Relaxed structures from a DFT study of As on Si's site next to O on C's site in SiC (P63mc)

They can include metastable forms and reference structures, such as a clean host or a free molecule. Learned potentials proposed many of the starting structures, and made any amorphous part.

A periodic cell (AsC199OSi199, charge +3), relaxed in HSE06:
400
Lattice="15.3642 0 0 -7.6821 13.3058 0 0 0 20.1129" pbc="T T T"
C 3.073 -0.001 1.886
C 6.146 0 1.886
C 9.218 0 1.886
C 12.291 -0.001 1.886
C 1.538 2.661 1.884
C 4.611 2.662 1.886
C 7.682 2.662 1.886
C 10.753 2.662 1.886
C 13.826 2.661 1.884
C 0 5.324 1.884
C 3.076 5.324 1.883
C 6.146 5.323 1.885
C 9.218 5.323 1.885
C 12.288 5.324 1.883
C -4.61 7.984 1.885
C -1.537 7.985 1.886
C 1.537 7.985 1.886
C 4.61 7.984 1.885
C 7.682 7.984 1.885
C -6.146 10.644 1.885
C -3.073 10.645 1.886
C 0 10.645 1.886
C 3.073 10.645 1.886
C 6.146 10.644 1.885
C 7.682 13.303 1.883
Si 0 1.767 2.486
Si 3.079 1.771 2.496
Si 6.148 1.773 2.509
Si 9.216 1.773 2.509
Si 12.285 1.771 2.496
Si -1.543 4.439 2.486
Si 1.542 4.439 2.486
Si 4.613 4.436 2.506
Si 7.682 4.435 2.509
Si 10.751 4.436 2.506
Si -3.076 7.1 2.506
Si 0 7.104 2.496
Si 3.076 7.1 2.506
Si 6.147 7.097 2.509
Si 9.217 7.097 2.509
Si -4.609 9.758 2.509
Si -1.537 9.761 2.509
Si 1.536 9.761 2.509
Si 4.609 9.758 2.509
Si 7.682 9.757 2.509
Si -6.144 12.415 2.506
Si -3.07 12.417 2.509
Si 0 12.419 2.511
Si 3.07 12.417 2.509
Si 6.144 12.415 2.506
C 0 1.77 4.397
C 3.08 1.77 4.407
C 6.146 1.774 4.407
C 9.218 1.774 4.407
C 12.284 1.77 4.407
C -1.54 4.438 4.397
C 1.54 4.438 4.397
C 4.61 4.436 4.404
C 7.682 4.435 4.405
C 10.754 4.436 4.404
C -3.073 7.098 4.404
C 0 7.105 4.407
C 3.073 7.098 4.404
C 6.146 7.097 4.405
C 9.218 7.097 4.405
C -4.609 9.758 4.405
C -1.536 9.758 4.407
C 1.536 9.758 4.407
C 4.609 9.758 4.405
C 7.682 9.758 4.405
C -6.145 12.418 4.404
C -3.072 12.419 4.407
C 0 12.419 4.407
C 3.072 12.419 4.407
C 6.145 12.418 4.404
Si 1.546 2.656 4.937
Si 13.818 2.656 4.937
Si 0 5.333 4.937
Si 6.147 -0.001 5.024
Si 9.217 -0.001 5.024
Si 4.62 2.665 5.019
Si 7.682 2.663 5.023
Si 10.744 2.665 5.019
Si 3.086 5.33 5.012
Si 6.15 5.326 5.021
Si 9.214 5.326 5.021
Si 12.278 5.33 5.012
Si -1.545 7.991 5.019
Si 1.545 7.991 5.019
Si 4.614 7.986 5.021
Si 7.682 7.984 5.023
Si 10.75 7.986 5.021
Si -3.074 10.644 5.023
Si 0 10.647 5.024
Si 3.074 10.644 5.023
Si 6.146 10.64 5.021
Si 9.218 10.64 5.021
Si -4.607 13.295 5.019
Si 4.607 13.295 5.019
Si 7.682 13.291 5.012
C 3.073 0.002 6.913
C 6.145 0 6.914
C 9.219 0.001 6.914
C 12.29 0.002 6.913
C 1.568 2.643 6.907
C 13.796 2.643 6.907
C 4.608 2.66 6.913
C 7.682 2.661 6.913
C 10.756 2.66 6.913
C 3.075 5.324 6.91
C 6.146 5.322 6.912
C 9.218 5.322 6.912
C 12.289 5.324 6.91
C 0 5.359 6.907
C -4.609 7.984 6.912
C -1.535 7.984 6.913
C 1.535 7.984 6.913
C 4.609 7.984 6.912
C 7.682 7.984 6.912
C -6.145 10.645 6.912
C -3.072 10.645 6.913
C 0 10.644 6.914
C 3.072 10.645 6.913
C 6.145 10.645 6.912
C 7.682 13.303 6.91
As 0 3.548 7.303
Si 1.538 0.839 7.544
Si 13.826 0.839 7.544
Si 4.616 0.884 7.544
Si 7.682 0.887 7.543
Si 10.748 0.884 7.544
Si 3.115 3.571 7.544
Si 6.153 3.552 7.542
Si 9.211 3.552 7.542
Si 12.249 3.571 7.544
Si -1.577 6.235 7.544
Si 1.577 6.235 7.544
Si 4.624 6.218 7.542
Si 7.682 6.212 7.542
Si 10.74 6.218 7.542
Si -3.08 8.876 7.542
Si 0 8.878 7.544
Si 3.079 8.876 7.542
Si 6.148 8.869 7.542
Si 9.216 8.869 7.542
Si -4.608 11.524 7.542
Si -1.536 11.532 7.543
Si 1.536 11.532 7.543
Si 4.608 11.524 7.542
Si 7.682 11.515 7.542
C 1.516 0.908 9.431
C 4.606 0.889 9.434
C 7.682 0.888 9.434
C 10.758 0.889 9.434
C 13.848 0.908 9.431
C 3.044 3.555 9.431
C 6.14 3.55 9.433
C 9.224 3.55 9.433
C 12.32 3.555 9.431
C -1.528 6.182 9.431
C 1.528 6.182 9.431
C 4.607 6.208 9.433
C 7.682 6.21 9.433
C 10.757 6.208 9.433
C -3.072 8.865 9.433
C 0 8.867 9.434
C 3.072 8.865 9.433
C 6.145 8.871 9.433
C 9.219 8.871 9.433
C -4.614 11.536 9.433
C -1.537 11.532 9.434
C 1.537 11.532 9.434
C 4.614 11.536 9.433
C 7.682 11.535 9.433
O 0 3.548 9.576
Si 1.618 2.614 10.117
Si 13.746 2.614 10.117
Si 4.621 2.653 10.066
Si 7.682 2.659 10.061
Si 10.743 2.653 10.066
Si 3.087 5.331 10.074
Si 6.149 5.324 10.062
Si 9.215 5.324 10.062
Si 12.277 5.331 10.074
Si 0 5.417 10.117
Si -1.535 7.999 10.066
Si 1.535 7.999 10.066
Si 4.613 7.986 10.062
Si 7.682 7.984 10.06
Si 10.751 7.986 10.062
Si -3.071 10.646 10.061
Si 0 10.65 10.06
Si 3.07 10.646 10.061
Si 6.145 10.641 10.062
Si 9.219 10.641 10.062
Si -4.596 13.3 10.066
Si -1.532 13.304 10.06
Si 1.532 13.304 10.06
Si 4.596 13.3 10.066
Si 7.682 13.289 10.075
C 0 0 11.945
C 3.07 0.002 11.942
C 6.145 0.001 11.942
C 9.219 0.001 11.942
C 12.294 0.002 11.942
C -1.526 2.667 11.946
C 1.526 2.667 11.946
C 4.606 2.663 11.942
C 7.682 2.663 11.941
C 10.758 2.663 11.942
C -3.074 5.323 11.945
C 0 5.311 11.946
C 3.073 5.323 11.945
C 6.146 5.323 11.942
C 9.218 5.323 11.942
C -4.61 7.984 11.942
C -1.537 7.981 11.942
C 1.536 7.981 11.942
C 4.61 7.984 11.942
C 7.682 7.984 11.942
C -6.146 10.645 11.942
C -3.074 10.644 11.941
C 0 10.644 11.942
C 3.074 10.644 11.941
C 6.146 10.645 11.942
Si 0 1.759 12.592
Si 3.087 1.766 12.586
Si 6.15 1.772 12.577
Si 9.214 1.772 12.577
Si 12.277 1.766 12.586
Si -1.55 4.443 12.592
Si 1.55 4.443 12.592
Si 4.617 4.437 12.581
Si 7.682 4.436 12.577
Si 10.747 4.437 12.581
Si -3.078 7.103 12.581
Si 0 7.113 12.586
Si 3.078 7.103 12.581
Si 6.148 7.098 12.577
Si 9.216 7.098 12.577
Si -4.61 9.758 12.577
Si -1.537 9.762 12.577
Si 1.537 9.762 12.577
Si 4.61 9.758 12.577
Si 7.682 9.756 12.577
Si -6.143 12.411 12.581
Si -3.069 12.416 12.577
Si 0 12.419 12.576
Si 3.069 12.416 12.577
Si 6.143 12.411 12.581
C 0 1.775 14.466
C 3.07 1.776 14.464
C 6.145 1.775 14.463
C 9.219 1.775 14.463
C 12.294 1.776 14.464
C -1.536 4.435 14.466
C 1.536 4.435 14.466
C 4.609 4.436 14.464
C 7.682 4.436 14.463
C 10.755 4.436 14.464
C -3.073 7.097 14.464
C 0 7.094 14.464
C 3.073 7.097 14.464
C 6.146 7.097 14.464
C 9.218 7.097 14.464
C -4.609 9.758 14.463
C -1.537 9.757 14.463
C 1.536 9.757 14.463
C 4.609 9.758 14.463
C 7.682 9.758 14.464
C -6.146 12.419 14.464
C -3.074 12.419 14.463
C 0 12.419 14.463
C 3.073 12.419 14.463
C 6.146 12.419 14.464
Si 6.146 0 15.088
Si 9.218 0 15.088
Si -1.537 2.661 15.094
Si 1.537 2.661 15.094
Si 4.612 2.663 15.09
Si 7.682 2.662 15.088
Si 10.752 2.663 15.09
Si 0 5.324 15.094
Si 3.077 5.325 15.091
Si 6.148 5.324 15.089
Si 9.216 5.324 15.089
Si 12.287 5.325 15.091
Si -1.539 7.986 15.09
Si 1.539 7.986 15.09
Si 4.612 7.985 15.089
Si 7.682 7.984 15.088
Si 10.752 7.985 15.089
Si -3.074 10.644 15.088
Si 0 10.646 15.088
Si 3.074 10.644 15.088
Si 6.146 10.642 15.089
Si 9.218 10.642 15.089
Si -4.609 13.303 15.09
Si 4.609 13.303 15.09
Si 7.682 13.301 15.091
C 0 0 16.972
C 3.073 0 16.971
C 6.146 0 16.97
C 9.218 0 16.97
C 12.291 0 16.971
C -1.537 2.661 16.972
C 1.536 2.661 16.972
C 4.609 2.661 16.971
C 7.682 2.661 16.971
C 10.755 2.661 16.971
C -3.073 5.323 16.972
C 0 5.323 16.972
C 3.073 5.323 16.972
C 6.146 5.322 16.971
C 9.218 5.322 16.971
C -4.609 7.984 16.971
C -1.536 7.984 16.971
C 1.536 7.984 16.971
C 4.609 7.984 16.971
C 7.682 7.984 16.971
C -6.146 10.645 16.971
C -3.073 10.645 16.971
C 0 10.645 16.97
C 3.072 10.645 16.971
C 6.145 10.645 16.971
Si 1.537 0.885 17.599
Si 4.61 0.887 17.599
Si 7.682 0.887 17.599
Si 10.754 0.887 17.599
Si 13.827 0.885 17.599
Si 0 3.548 17.6
Si 3.075 3.549 17.599
Si 6.147 3.549 17.599
Si 9.217 3.549 17.599
Si 12.289 3.549 17.599
Si -1.538 6.211 17.599
Si 1.538 6.211 17.599
Si 4.611 6.211 17.599
Si 7.682 6.21 17.6
Si 10.753 6.211 17.599
Si -3.074 8.872 17.599
Si 0 8.872 17.599
Si 3.074 8.872 17.599
Si 6.146 8.871 17.6
Si 9.218 8.871 17.6
Si -4.609 11.531 17.599
Si -1.536 11.532 17.599
Si 1.536 11.532 17.599
Si 4.609 11.531 17.599
Si 7.682 11.53 17.599
C 1.537 0.887 19.491
C 4.609 0.887 19.491
C 7.682 0.887 19.491
C 10.755 0.887 19.491
C 13.827 0.887 19.491
C 0 3.548 19.492
C 3.074 3.549 19.491
C 6.146 3.549 19.491
C 9.218 3.549 19.491
C 12.29 3.549 19.491
C -1.537 6.21 19.491
C 1.537 6.21 19.491
C 4.61 6.21 19.49
C 7.682 6.21 19.491
C 10.754 6.21 19.49
C -3.073 8.871 19.491
C 0 8.871 19.491
C 3.073 8.871 19.491
C 6.146 8.871 19.491
C 9.218 8.871 19.491
C -4.609 11.532 19.491
C -1.536 11.532 19.491
C 1.536 11.532 19.491
C 4.609 11.532 19.491
C 7.682 11.531 19.49
Si 6.147 0 20.11
Si 9.217 0 20.11
Si 1.538 2.66 20.102
Si 4.611 2.661 20.107
Si 7.682 2.661 20.109
Si 10.753 2.661 20.107
Si 13.826 2.66 20.102
Si 0 5.325 20.102
Si 3.076 5.324 20.104
Si 6.147 5.323 20.109
Si 9.217 5.323 20.109
Si 12.288 5.324 20.104
Si -4.61 7.985 20.109
Si -1.537 7.986 20.107
Si 1.537 7.986 20.107
Si 4.61 7.985 20.109
Si 7.682 7.984 20.109
Si -6.146 10.644 20.109
Si -3.072 10.645 20.109
Si 0 10.646 20.11
Si 3.072 10.645 20.109
Si 6.145 10.644 20.109
Si -4.608 13.304 20.107
Si 4.607 13.304 20.107
Si 7.682 13.303 20.104

A periodic cell (AsC199OSi199, charge +2, net moment 1 μB), relaxed in HSE06:
400
Lattice="15.3642 0 0 -7.6821 13.3058 0 0 0 20.1129" pbc="T T T"
Si 0 0 0
Si 3.073 0 0.001
Si 6.146 0 0
Si 9.218 -0.001 -0.002
Si 12.291 -0.001 -0.002
Si -1.537 2.661 0
Si 1.537 2.662 0.003
Si 4.608 2.662 0.003
Si 7.682 2.661 0
Si 10.755 2.661 -0.001
Si 0 5.323 -0.001
Si 3.073 5.324 0
Si 6.146 5.323 -0.001
Si -6.146 10.644 -0.002
Si -3.072 10.644 -0.002
C -1.536 2.659 1.887
C 1.538 2.658 1.892
C 4.607 2.658 1.892
C 7.682 2.659 1.887
C 10.755 2.659 1.885
C -3.073 5.32 1.885
C 0.001 5.32 1.886
C 3.073 5.321 1.887
C 6.145 5.32 1.886
C 9.218 5.32 1.885
C -1.536 7.981 1.884
C 1.537 7.983 1.885
C 4.609 7.983 1.885
C 7.681 7.981 1.884
C 10.755 7.98 1.884
C -3.073 10.642 1.888
C 0 10.643 1.885
C 3.073 10.644 1.885
C 6.145 10.643 1.885
C 9.218 10.642 1.888
C -7.681 13.303 1.889
C -4.609 13.302 1.891
C -1.538 13.303 1.889
C 1.536 13.304 1.886
C 4.609 13.304 1.886
Si -0.001 1.773 2.512
Si 3.073 1.767 2.519
Si 6.146 1.773 2.512
Si 9.219 1.772 2.512
Si 12.291 1.772 2.512
Si -1.536 4.433 2.511
Si 1.537 4.434 2.512
Si 4.608 4.434 2.512
Si 7.682 4.433 2.511
Si 10.755 4.432 2.511
Si -3.072 7.092 2.509
Si 0.002 7.094 2.51
Si 3.073 7.096 2.511
Si 6.144 7.094 2.51
Si 9.218 7.092 2.509
Si -4.609 9.752 2.506
Si -1.534 9.754 2.508
Si 1.537 9.756 2.51
Si 4.608 9.756 2.51
Si 7.68 9.754 2.508
Si -6.146 12.416 2.512
Si -3.073 12.416 2.512
Si 0.001 12.417 2.511
Si 3.073 12.417 2.511
Si 6.145 12.417 2.511
C 0.001 1.771 4.408
C 3.073 1.759 4.426
C 6.145 1.771 4.408
C 9.218 1.771 4.406
C 12.292 1.771 4.406
C -1.535 4.431 4.405
C 1.539 4.431 4.406
C 4.607 4.431 4.406
C 7.68 4.431 4.405
C 10.755 4.431 4.405
C -3.072 7.09 4.404
C 0.003 7.092 4.403
C 3.073 7.095 4.405
C 6.143 7.092 4.403
C 9.217 7.09 4.404
C -4.609 9.749 4.404
C -1.533 9.75 4.405
C 1.537 9.756 4.406
C 4.609 9.756 4.406
C 7.679 9.75 4.405
C -6.146 12.411 4.416
C -3.073 12.411 4.416
C -0.001 12.416 4.407
C 3.073 12.417 4.405
C 6.146 12.416 4.407
Si 6.149 -0.001 5.019
Si 15.36 -0.001 5.019
Si 1.535 2.66 5.023
Si 4.611 2.66 5.023
Si 7.683 2.659 5.023
Si 10.755 2.658 5.023
Si 13.827 2.659 5.023
Si 0.001 5.318 5.021
Si 3.073 5.322 5.023
Si 6.144 5.318 5.021
Si 9.218 5.315 5.022
Si 12.292 5.315 5.022
Si -1.533 7.973 5.018
Si 1.537 7.981 5.022
Si 4.608 7.981 5.022
Si 7.678 7.973 5.018
Si 10.755 7.971 5.016
Si -3.068 10.63 5.006
Si 0.003 10.641 5.02
Si 3.073 10.643 5.023
Si 6.143 10.641 5.02
Si 9.214 10.63 5.006
Si -4.609 13.287 5.032
Si 1.538 13.304 5.022
Si 4.608 13.304 5.022
C -1.534 2.657 6.914
C 1.54 2.658 6.915
C 4.606 2.658 6.915
C 7.68 2.657 6.914
C 10.755 2.656 6.912
C 0.004 5.318 6.911
C 3.073 5.323 6.913
C 6.141 5.318 6.911
C 9.217 5.314 6.911
C 12.293 5.314 6.911
C -1.53 7.971 6.907
C 1.537 7.983 6.912
C 4.609 7.983 6.912
C 7.676 7.971 6.907
C 10.755 7.968 6.91
C -3.066 10.621 6.913
C -0.003 10.642 6.913
C 3.073 10.644 6.913
C 6.148 10.642 6.913
C 9.211 10.621 6.913
C -7.681 13.303 6.915
C -1.537 13.303 6.915
C 1.536 13.303 6.912
C 4.61 13.303 6.912
C -4.609 13.263 6.985
Si 1.524 0.893 7.524
Si 4.621 0.893 7.524
Si 7.688 0.887 7.538
Si 10.755 0.884 7.539
Si 13.822 0.887 7.538
Si -0.003 3.549 7.538
Si 6.148 3.549 7.538
Si 9.219 3.542 7.54
Si 12.29 3.542 7.54
Si 3.073 3.555 7.539
Si -1.534 6.197 7.537
Si 1.536 6.21 7.539
Si 4.609 6.21 7.539
Si 7.679 6.197 7.537
Si 10.755 6.191 7.537
Si -3.066 8.834 7.527
Si 9.211 8.834 7.527
Si 0.002 8.865 7.536
Si 3.073 8.87 7.539
Si 6.144 8.865 7.536
Si -4.609 11.453 7.459
Si -1.533 11.529 7.524
Si 1.537 11.531 7.537
Si 4.609 11.531 7.537
Si 7.678 11.529 7.524
O -4.609 11.099 9.264
C 7.679 0.884 9.433
C 10.755 0.883 9.433
C 13.831 0.884 9.433
C 1.487 0.954 9.432
C 4.659 0.954 9.432
C 9.218 3.54 9.433
C 12.291 3.54 9.433
C -0.01 3.562 9.433
C 3.073 3.566 9.438
C 6.156 3.562 9.433
C -1.537 6.199 9.43
C 1.534 6.217 9.434
C 4.612 6.217 9.434
C 7.682 6.199 9.43
C 10.755 6.19 9.43
C -3.065 8.824 9.425
C 9.211 8.824 9.425
C -0.006 8.871 9.431
C 3.073 8.875 9.432
C 6.151 8.871 9.431
C -1.588 11.536 9.421
C 1.525 11.533 9.431
C 4.62 11.533 9.431
C 7.734 11.536 9.421
Si -3.027 10.547 10.043
Si 9.173 10.547 10.043
Si 6.167 0 10.071
Si 9.221 0 10.057
Si 12.288 0 10.057
Si 15.342 0 10.071
As 3.073 0.199 10.142
Si 1.524 2.735 10.077
Si 4.622 2.735 10.077
Si 7.685 2.663 10.06
Si 10.755 2.656 10.057
Si 13.825 2.663 10.06
Si -0.002 5.334 10.059
Si 3.073 5.347 10.06
Si 6.147 5.334 10.059
Si 9.217 5.31 10.057
Si 12.293 5.31 10.057
Si 10.755 7.945 10.058
Si -1.521 7.957 10.057
Si 1.538 7.99 10.056
Si 4.608 7.99 10.056
Si 7.667 7.957 10.057
Si -0.005 10.639 10.054
Si 3.073 10.645 10.055
Si 6.15 10.639 10.054
C 0.003 0.007 11.943
C 6.143 0.007 11.943
C 9.217 0.004 11.941
C 12.292 0.004 11.941
C -1.536 2.664 11.943
C 7.681 2.664 11.943
C 10.755 2.661 11.941
C -3.073 5.321 11.94
C -0.003 5.332 11.943
C 3.073 5.335 11.945
C 6.148 5.332 11.943
C 9.218 5.321 11.94
C -1.54 7.986 11.938
C 1.534 7.992 11.94
C 4.611 7.992 11.94
C 7.686 7.986 11.938
C 10.755 7.979 11.938
C -6.115 10.66 11.9
C -3.104 10.66 11.9
C -0.008 10.652 11.935
C 3.073 10.651 11.939
C 6.154 10.652 11.935
C 3.073 0.047 12.03
C 1.534 2.682 11.953
C 4.612 2.682 11.953
Si -0.004 1.788 12.583
Si 3.073 1.847 12.621
Si 6.15 1.788 12.583
Si 9.22 1.778 12.575
Si 12.29 1.778 12.575
Si -1.537 4.44 12.576
Si 7.682 4.44 12.576
Si 10.755 4.434 12.574
Si 1.533 4.461 12.585
Si 4.613 4.461 12.585
Si -3.072 7.091 12.574
Si 0.001 7.104 12.577
Si 3.073 7.109 12.576
Si 6.145 7.104 12.577
Si 9.217 7.091 12.574
Si -4.609 9.744 12.572
Si -1.536 9.757 12.562
Si 1.536 9.763 12.571
Si 4.609 9.763 12.571
Si 7.681 9.757 12.562
Si -6.167 12.422 12.588
Si -3.052 12.422 12.588
Si 0.006 12.423 12.576
Si 3.073 12.423 12.574
Si 6.14 12.423 12.576
C -1.545 9.766 14.449
C 7.691 9.766 14.449
C 0.002 1.779 14.467
C 3.073 1.792 14.488
C 6.143 1.779 14.467
C 9.218 1.778 14.464
C 12.292 1.778 14.464
C -1.536 4.439 14.464
C 1.536 4.446 14.47
C 4.61 4.446 14.47
C 7.681 4.439 14.464
C 10.755 4.437 14.463
C -3.074 7.098 14.461
C -0.001 7.104 14.463
C 3.073 7.105 14.464
C 6.147 7.104 14.463
C 9.219 7.098 14.461
C -4.609 9.761 14.455
C 1.534 9.764 14.459
C 4.612 9.764 14.459
C -6.144 12.421 14.462
C -3.074 12.421 14.462
C -0.002 12.424 14.461
C 3.073 12.423 14.462
C 6.147 12.424 14.461
Si -0.004 0.006 15.091
Si 3.073 0.008 15.094
Si 6.149 0.006 15.091
Si 9.22 0.005 15.088
Si 12.29 0.005 15.088
Si -1.539 2.666 15.09
Si 1.53 2.676 15.102
Si 4.616 2.676 15.102
Si 7.684 2.666 15.09
Si 10.755 2.664 15.088
Si -3.074 5.323 15.088
Si -0.003 5.33 15.091
Si 3.073 5.333 15.093
Si 6.149 5.33 15.091
Si 9.219 5.323 15.088
Si -4.609 7.982 15.086
Si -1.539 7.987 15.084
Si 1.536 7.99 15.087
Si 4.61 7.99 15.087
Si 7.685 7.987 15.084
Si -6.144 10.646 15.09
Si -3.075 10.646 15.09
Si -0.002 10.65 15.083
Si 3.073 10.65 15.085
Si 6.147 10.65 15.083
C 0.001 0.002 16.972
C 3.073 0.003 16.972
C 6.144 0.002 16.972
C 9.218 0.002 16.97
C 12.292 0.002 16.97
C -1.536 2.664 16.973
C 1.535 2.666 16.979
C 4.611 2.666 16.979
C 7.682 2.664 16.973
C 10.755 2.663 16.971
C -3.073 5.325 16.97
C -0.001 5.326 16.973
C 3.073 5.327 16.975
C 6.146 5.326 16.973
C 9.219 5.325 16.97
C -4.609 7.986 16.968
C -1.538 7.988 16.967
C 1.536 7.987 16.97
C 4.61 7.987 16.97
C 7.683 7.988 16.967
C -6.145 10.647 16.969
C -3.074 10.647 16.969
C -0.003 10.647 16.966
C 3.073 10.647 16.968
C 6.148 10.647 16.966
Si 1.535 0.891 17.605
Si 4.61 0.891 17.605
Si 7.683 0.889 17.602
Si 10.755 0.889 17.601
Si 13.827 0.889 17.602
Si -0.003 3.553 17.606
Si 3.073 3.554 17.607
Si 6.148 3.553 17.606
Si 9.219 3.55 17.601
Si 12.291 3.55 17.601
Si -1.538 6.213 17.6
Si 1.536 6.214 17.602
Si 4.61 6.214 17.602
Si 7.683 6.213 17.6
Si 10.755 6.21 17.6
Si -3.073 8.872 17.6
Si -0.001 8.873 17.599
Si 3.073 8.873 17.6
Si 6.146 8.873 17.599
Si 9.219 8.872 17.6
Si -4.609 11.534 17.602
Si -1.536 11.533 17.6
Si 1.536 11.533 17.598
Si 4.609 11.533 17.598
Si 7.682 11.533 17.6
C 1.537 0.887 19.495
C 4.609 0.887 19.495
C 7.681 0.887 19.492
C 10.755 0.887 19.491
C 13.829 0.887 19.492
C 0 3.549 19.496
C 3.073 3.549 19.496
C 6.145 3.549 19.496
C 9.218 3.548 19.492
C 12.291 3.548 19.492
C -1.537 6.21 19.491
C 1.536 6.211 19.492
C 4.609 6.211 19.492
C 7.682 6.21 19.491
C 10.755 6.209 19.49
C -3.073 8.871 19.49
C -0.001 8.871 19.49
C 3.073 8.871 19.49
C 6.146 8.871 19.49
C 9.219 8.871 19.49
C -4.609 11.532 19.492
C -1.537 11.532 19.491
C 1.536 11.532 19.489
C 4.61 11.532 19.489
C 7.683 11.532 19.491
Si -3.073 5.322 20.111
Si 9.218 5.322 20.111
Si -4.609 7.982 20.11
Si -1.536 7.983 20.11
Si 1.537 7.985 20.111
Si 4.609 7.985 20.111
Si 7.682 7.983 20.11
Si 0 10.644 20.11
Si 3.073 10.645 20.11
Si 6.145 10.644 20.11
